Relaxed structures: Zr2CoGe2

The amount of Hf in Zr2CoGe2 was varied, by putting it in place of one Zr atom (15-fold site) in cells of 30, 20 and 10 atoms. In each cell the atoms and the lattice relaxed.

Zr2CoGe2 (C2/m), relaxed in r2SCAN:
{"group": "C2/m", "cell": {"a": 9.881, "b": 3.961, "c": 9.654, "beta": 117.41}, "sites": [["Co", "4i", 0.218, 0.5, 0.8462], ["Ge", "4i", 0.0243, 0.5, 0.3782], ["Ge", "4i", 0.1532, 0.5, 0.063], ["Zr", "4i", 0.0021, 0, 0.1734], ["Zr", "4i", 0.1861, 0, 0.6073]]}

Zr2CoGe2 (C2/m), relaxed in PBEsol:
{"group": "C2/m", "cell": {"a": 9.841, "b": 3.932, "c": 9.554, "beta": 117.42}, "sites": [["Co", "4i", 0.2172, 0.5, 0.8501], ["Ge", "4i", 0.0248, 0.5, 0.3783], ["Ge", "4i", 0.151, 0.5, 0.0649], ["Zr", "4i", 0.0021, 0, 0.1733], ["Zr", "4i", 0.1853, 0, 0.6067]]}

Zr2CoGe2 (C2/m), relaxed in r2SCAN+rVV10:
{"group": "C2/m", "cell": {"a": 9.856, "b": 3.95, "c": 9.622, "beta": 117.39}, "sites": [["Co", "4i", 0.218, 0.5, 0.8465], ["Ge", "4i", 0.0242, 0.5, 0.3783], ["Ge", "4i", 0.1528, 0.5, 0.063], ["Zr", "4i", 0.0022, 0, 0.1735], ["Zr", "4i", 0.1862, 0, 0.6073]]}

Zr2CoGe2 (C2/m), relaxed in HSE06:
{"group": "C2/m", "cell": {"a": 9.798, "b": 3.939, "c": 9.689, "beta": 117.1}, "sites": [["Co", "4i", 0.2191, 0.5, 0.8348], ["Ge", "4i", 0.0268, 0.5, 0.3792], ["Ge", "4i", 0.1569, 0.5, 0.0554], ["Zr", "4i", 0.0042, 0, 0.172], ["Zr", "4i", 0.1872, 0, 0.6127]]}

Zr2CoGe2 (C2/m), relaxed in HISS:
{"group": "C2/m", "cell": {"a": 9.767, "b": 3.918, "c": 9.675, "beta": 116.99}, "sites": [["Co", "4i", 0.2191, 0.5, 0.8339], ["Ge", "4i", 0.0272, 0.5, 0.38], ["Ge", "4i", 0.1558, 0.5, 0.0548], ["Zr", "4i", 0.0035, 0, 0.1711], ["Zr", "4i", 0.1878, 0, 0.6141]]}

Hf substituting for Zr (15-fold site) in Zr2CoGe2 (C2/m), 8.33% Hf, relaxed in r2SCAN (doubtful: the cells may differ in a second way, such as a distortion that only some of them made, so their differences needn't come from the stated change):
30
Lattice="4.9494 -5.9363 0.0098 -4.9494 -5.9363 -0.0098 4.4783 0 -8.5301" pbc="T T T"
Ge 5.723 -9.879 -7.984
Ge 5.723 -1.994 -7.984
Ge 5.601 -5.936 -7.942
Co 6.639 -7.867 -7.299
Co 6.639 -4.005 -7.299
Co 1.579 -5.936 -7.182
Hf -1.204 -5.936 -7.074
Zr 3.701 -7.906 -7.05
Zr 3.701 -3.967 -7.05
Ge 3.02 -9.909 -5.328
Ge 3.019 -5.936 -5.283
Ge 3.02 -1.963 -5.328
Zr 0.874 -7.91 -5.178
Zr 5.823 -5.936 -5.159
Zr 0.874 -3.963 -5.178
Zr 3.604 -7.927 -3.362
Zr -1.343 -5.936 -3.359
Zr 3.604 -3.946 -3.362
Ge 1.456 -9.892 -3.238
Ge 1.476 -5.936 -3.184
Ge 1.456 -1.981 -3.238
Zr 0.748 -7.929 -1.475
Zr -4.163 -5.936 -1.49
Zr 0.748 -3.944 -1.475
Co -2.098 -7.935 -1.328
Co -2.098 -3.937 -1.328
Co 2.781 -5.936 -1.143
Ge -1.173 -9.892 -0.572
Ge -1.173 -1.981 -0.572
Ge -1.279 -5.936 -0.528

Hf substituting for Zr (15-fold site) in Zr2CoGe2 (C2/m), 8.33% Hf, relaxed in PBEsol (doubtful: the cells may differ in a second way, such as a distortion that only some of them made, so their differences needn't come from the stated change):
30
Lattice="4.9184 -5.9009 0.0177 -4.9184 -5.9009 -0.0177 4.4363 0 -8.4483" pbc="T T T"
Ge 5.649 -9.822 -7.896
Ge 5.567 -5.901 -7.873
Ge 5.649 -1.98 -7.896
Co 6.583 -7.835 -7.215
Co 6.583 -3.967 -7.215
Co 1.584 -5.901 -7.149
Zr 3.674 -7.861 -6.982
Hf -1.217 -5.901 -7.009
Zr 3.674 -3.941 -6.982
Ge 2.998 -9.845 -5.267
Ge 2.998 -1.957 -5.267
Ge 2.998 -5.901 -5.239
Zr 0.865 -7.863 -5.128
Zr 5.784 -5.901 -5.108
Zr 0.865 -3.939 -5.128
Zr 3.571 -7.875 -3.326
Zr -1.344 -5.901 -3.336
Zr 3.571 -3.926 -3.326
Ge 1.437 -9.834 -3.204
Ge 1.453 -5.901 -3.169
Ge 1.437 -1.968 -3.204
Zr 0.743 -7.875 -1.463
Zr 0.743 -3.927 -1.463
Zr 5.686 -5.901 -1.448
Co -2.106 -7.885 -1.293
Co -2.106 -3.917 -1.293
Co 2.774 -5.901 -1.167
Ge -1.163 -9.834 -0.568
Ge -1.163 -1.968 -0.568
Ge -1.241 -5.901 -0.54

Hf substituting for Zr (15-fold site) in Zr2CoGe2 (C2/m), 8.33% Hf, relaxed in r2SCAN+rVV10 (doubtful: the cells may differ in a second way, such as a distortion that only some of them made, so their differences needn't come from the stated change):
30
Lattice="4.9368 -5.9196 0.0114 -4.9368 -5.9196 -0.0114 4.464 0 -8.5031" pbc="T T T"
Ge 5.702 -9.851 -7.958
Ge 5.702 -1.988 -7.958
Ge 5.581 -5.92 -7.917
Co 6.62 -7.845 -7.277
Co 6.62 -3.994 -7.277
Co 1.575 -5.92 -7.161
Hf -1.202 -5.92 -7.053
Zr 3.689 -7.884 -7.027
Zr 3.689 -3.955 -7.027
Ge 3.009 -9.882 -5.31
Ge 3.01 -5.92 -5.266
Ge 3.009 -1.958 -5.31
Zr 0.869 -7.887 -5.162
Zr 0.869 -3.952 -5.162
Zr 5.806 -5.92 -5.142
Zr 3.595 -7.904 -3.351
Zr 3.595 -3.935 -3.351
Zr -1.339 -5.92 -3.35
Ge 1.452 -9.864 -3.229
Ge 1.473 -5.92 -3.175
Ge 1.452 -1.976 -3.229
Zr 0.744 -7.905 -1.471
Zr -4.153 -5.92 -1.487
Zr 0.744 -3.934 -1.471
Co -2.095 -7.914 -1.322
Co -2.095 -3.925 -1.322
Co 2.773 -5.92 -1.138
Ge -1.166 -9.865 -0.57
Ge -1.166 -1.975 -0.57
Ge -1.274 -5.92 -0.527

Hf substituting for Zr (15-fold site) in Zr2CoGe2 (C2/m), 8.33% Hf, relaxed in HSE06 (doubtful: this method may have relaxed the cell to another structure than the given one):
30
Lattice="4.9244 -5.9382 -0.0001 -4.9244 -5.9382 0.0001 4.4727 0 -8.503" pbc="T T T"
Ge 5.747 -9.868 -7.982
Ge 5.747 -2.008 -7.982
Ge 5.539 -5.938 -7.889
Co 6.617 -7.829 -7.314
Co 6.617 -4.047 -7.314
Co 1.555 -5.938 -7.152
Zr 3.688 -7.915 -7.018
Hf -1.156 -5.938 -7.044
Zr 3.688 -3.961 -7.018
Ge 2.998 -9.92 -5.323
Ge 3.001 -5.938 -5.272
Ge 2.998 -1.956 -5.323
Zr 0.874 -7.921 -5.156
Zr 0.874 -3.955 -5.156
Zr 5.788 -5.938 -5.124
Zr 3.594 -7.935 -3.368
Zr 3.594 -3.941 -3.368
Zr -1.321 -5.938 -3.346
Ge 1.453 -9.892 -3.226
Ge 1.453 -1.984 -3.226
Ge 1.498 -5.938 -3.146
Zr 0.732 -7.934 -1.47
Zr -4.109 -5.938 -1.478
Zr 0.732 -3.942 -1.47
Co -2.047 -7.931 -1.353
Co -2.047 -3.946 -1.353
Co 2.758 -5.938 -1.027
Ge -1.165 -9.88 -0.572
Ge -1.165 -1.997 -0.572
Ge -1.295 -5.938 -0.504

Hf substituting for Zr (15-fold site) in Zr2CoGe2 (C2/m), 8.33% Hf, relaxed in HISS:
30
Lattice="4.8784 -5.875 0.015 -4.8784 -5.875 -0.015 4.4052 0 -8.6106" pbc="T T T"
Ge 5.685 -9.786 -8.135
Ge 5.679 -5.875 -8.139
Ge 5.685 -1.964 -8.135
Co 6.419 -7.824 -7.167
Hf -1.192 -5.875 -7.154
Co 1.512 -5.875 -7.182
Co 6.419 -3.926 -7.167
Zr 3.685 -7.828 -7.14
Zr 3.685 -3.922 -7.14
Ge 3.002 -9.793 -5.34
Zr 0.874 -7.831 -5.294
Ge 2.996 -5.875 -5.336
Zr 5.757 -5.875 -5.285
Zr 0.874 -3.919 -5.294
Ge 3.002 -1.957 -5.34
Ge 1.407 -9.794 -3.275
Zr 3.528 -7.835 -3.315
Zr -1.348 -5.875 -3.333
Ge 1.406 -5.875 -3.272
Zr 3.528 -3.915 -3.315
Ge 1.407 -1.956 -3.275
Zr 0.718 -7.835 -1.47
Zr 5.599 -5.875 -1.451
Zr 0.718 -3.915 -1.47
Co -2.005 -7.836 -1.445
Co 2.881 -5.875 -1.427
Co -2.005 -3.914 -1.445
Ge -1.276 -9.79 -0.47
Ge -1.283 -5.875 -0.476
Ge -1.276 -1.96 -0.47

Hf substituting for Zr (15-fold site) in Zr2CoGe2 (C2/m), 12.5% Hf, relaxed in r2SCAN:
20
Lattice="-4.9373 1.9775 -0.0124 4.9399 5.9391 0.0102 -0.4742 -1.9769 -8.5454" pbc="T T T"
Ge 0.748 0.001 -7.994
Ge 0.727 3.955 -7.992
Co -3.317 -0.014 -7.254
Co 1.648 1.987 -7.253
Zr -1.229 1.979 -7.066
Hf 3.704 3.964 -7.062
Ge -1.92 -0.006 -5.324
Ge -1.92 3.967 -5.329
Zr -4.064 1.97 -5.196
Zr 0.872 3.967 -5.184
Zr -1.345 1.983 -3.366
Zr 3.599 3.959 -3.358
Ge 1.451 1.98 -3.234
Ge 1.462 5.938 -3.219
Zr -4.183 1.982 -1.491
Zr 0.756 3.954 -1.482
Co -2.107 3.962 -1.311
Co 2.83 5.944 -1.263
Ge -1.212 5.937 -0.555
Ge -1.219 1.987 -0.545

Hf substituting for Zr (15-fold site) in Zr2CoGe2 (C2/m), 12.5% Hf, relaxed in PBEsol:
20
Lattice="-4.9137 1.9654 -0.0189 4.9167 5.9038 0.0169 -0.4837 -1.9653 -8.461" pbc="T T T"
Ge 0.71 0.001 -7.902
Ge 0.69 3.93 -7.901
Co -3.289 -0.015 -7.215
Co 1.647 1.974 -7.202
Zr -1.232 1.967 -6.997
Hf 3.677 3.94 -6.985
Ge -1.916 -0.004 -5.273
Ge -1.915 3.941 -5.276
Zr -4.048 1.959 -5.144
Zr 0.866 3.943 -5.125
Zr -1.347 1.971 -3.339
Zr 3.573 3.935 -3.324
Ge 1.437 1.968 -3.2
Ge 1.447 5.903 -3.185
Zr -4.165 1.969 -1.483
Zr 0.75 3.931 -1.466
Co -2.117 3.938 -1.274
Co 2.798 5.91 -1.223
Ge -1.187 1.975 -0.555
Ge -1.185 5.902 -0.563

Hf substituting for Zr (15-fold site) in Zr2CoGe2 (C2/m), 12.5% Hf, relaxed in r2SCAN+rVV10:
20
Lattice="-4.9253 1.9723 -0.0141 4.9275 5.9227 0.0123 -0.4762 -1.972 -8.5187" pbc="T T T"
Ge 0.738 0 -7.968
Ge 0.718 3.945 -7.966
Co -3.309 -0.014 -7.235
Co 1.643 1.982 -7.233
Zr -1.228 1.973 -7.043
Hf 3.693 3.953 -7.038
Ge -1.918 -0.007 -5.307
Ge -1.918 3.956 -5.312
Zr -4.058 1.965 -5.18
Zr 0.866 3.956 -5.166
Zr -1.341 1.978 -3.356
Zr 3.59 3.948 -3.346
Ge 1.448 1.975 -3.224
Ge 1.458 5.922 -3.208
Zr -4.174 1.977 -1.489
Zr 0.753 3.943 -1.477
Co -2.104 3.951 -1.303
Co 2.821 5.927 -1.254
Ge -1.206 5.92 -0.554
Ge -1.212 1.981 -0.544

Hf substituting for Zr (15-fold site) in Zr2CoGe2 (C2/m), 12.5% Hf, relaxed in HSE06:
20
Lattice="-4.8908 1.9688 -0.0092 4.8934 5.9128 0.007 -0.464 -1.9682 -8.6136" pbc="T T T"
Ge 0.827 0.004 -8.13
Ge 0.822 3.939 -8.138
Co -3.35 -0.007 -7.202
Co 1.565 1.977 -7.195
Zr -1.183 1.971 -7.132
Hf 3.709 3.946 -7.126
Ge -1.881 -0.001 -5.353
Ge -1.879 3.946 -5.353
Zr -4.013 1.967 -5.279
Zr 0.882 3.946 -5.278
Zr -1.343 1.971 -3.345
Ge 1.419 1.971 -3.266
Zr 3.549 3.944 -3.335
Ge 1.423 5.911 -3.262
Zr -4.171 1.971 -1.489
Zr 0.72 3.939 -1.482
Co -2.016 3.943 -1.423
Co 2.883 5.914 -1.411
Ge -1.291 1.973 -0.479
Ge -1.284 5.911 -0.482

Hf substituting for Zr (15-fold site) in Zr2CoGe2 (C2/m), 12.5% Hf, relaxed in HISS:
20
Lattice="-4.8732 1.9564 -0.0143 4.8783 5.882 0.0094 -0.4707 -1.9547 -8.6151" pbc="T T T"
Ge 0.809 0.006 -8.137
Ge 0.807 3.919 -8.149
Co -3.35 -0.007 -7.196
Co 1.547 1.97 -7.184
Zr -1.189 1.961 -7.144
Hf 3.688 3.928 -7.135
Ge -1.877 0.001 -5.35
Ge -1.875 3.928 -5.351
Zr -4 1.956 -5.298
Zr 0.879 3.926 -5.296
Zr -1.343 1.962 -3.334
Ge 1.409 1.96 -3.274
Zr 3.532 3.924 -3.317
Ge 1.415 5.878 -3.27
Zr -4.153 1.961 -1.484
Zr 0.721 3.918 -1.473
Co -2.003 3.923 -1.438
Co 2.88 5.883 -1.423
Ge -1.279 1.962 -0.473
Ge -1.272 5.88 -0.475

Hf substituting for Zr (15-fold site) in Zr2CoGe2 (C2/m), 25% Hf, relaxed in r2SCAN:
10
Lattice="0 -3.9589 0 -4.9324 -1.9794 -0.0116 -0.4726 1.9794 -8.5214" pbc="T T T"
Ge -4.212 -1.979 -7.972
Co -3.298 0 -7.253
Hf -1.236 -1.979 -7.052
Ge -1.916 0 -5.32
Zr -4.061 -1.979 -5.176
Zr -1.338 -1.979 -3.365
Ge -3.472 -3.959 -3.224
Zr -4.178 -1.979 -1.487
Co -2.109 -3.959 -1.265
Ge -1.206 -1.979 -0.552

Hf substituting for Zr (15-fold site) in Zr2CoGe2 (C2/m), 25% Hf, relaxed in PBEsol:
10
Lattice="0 -3.936 0 -4.9074 -1.968 -0.0185 -0.4824 1.968 -8.4452" pbc="T T T"
Ge -4.219 -1.968 -7.898
Co -3.276 0 -7.21
Hf -1.24 -1.968 -6.99
Ge -1.912 0 -5.27
Zr -4.044 -1.968 -5.13
Zr -1.341 -1.968 -3.34
Ge -3.464 -3.936 -3.2
Zr -4.158 -1.968 -1.479
Co -2.114 -3.936 -1.241
Ge -1.182 -1.968 -0.561

Hf substituting for Zr (15-fold site) in Zr2CoGe2 (C2/m), 25% Hf, relaxed in r2SCAN+rVV10:
10
Lattice="0 -3.9473 0 -4.921 -1.9737 -0.0134 -0.4748 1.9737 -8.4941" pbc="T T T"
Ge -4.211 -1.974 -7.947
Co -3.29 0 -7.236
Hf -1.235 -1.974 -7.029
Ge -1.915 0 -5.303
Zr -4.055 -1.974 -5.16
Zr -1.335 -1.974 -3.356
Ge -3.463 -3.947 -3.215
Zr -4.169 -1.974 -1.484
Co -2.108 -3.947 -1.256
Ge -1.198 -1.974 -0.552

Hf substituting for Zr (15-fold site) in Zr2CoGe2 (C2/m), 25% Hf, relaxed in HSE06:
10
Lattice="0 -3.9352 0 -4.8844 -1.9676 -0.0074 -0.4606 1.9676 -8.617" pbc="T T T"
Ge -4.063 -1.968 -8.146
Co -3.331 0 -7.203
Hf -1.178 -1.968 -7.135
Ge -1.873 0 -5.356
Zr -4.005 -1.968 -5.284
Ge -3.469 -3.935 -3.271
Zr -1.342 -1.968 -3.345
Zr -4.168 -1.968 -1.487
Co -2.011 -3.935 -1.42
Ge -1.285 -1.968 -0.474

Hf substituting for Zr (15-fold site) in Zr2CoGe2 (C2/m), 25% Hf, relaxed in HISS:
10
Lattice="0 -3.9162 0 -4.8659 -1.9581 -0.0101 -0.4635 1.9581 -8.6126" pbc="T T T"
Ge -4.058 -1.958 -8.148
Co -3.329 0 -7.194
Hf -1.183 -1.958 -7.141
Ge -1.868 0 -5.351
Zr -3.99 -1.958 -5.295
Ge -3.458 -3.916 -3.277
Zr -1.34 -1.958 -3.332
Zr -4.148 -1.958 -1.478
Co -1.997 -3.916 -1.429
Ge -1.275 -1.958 -0.468
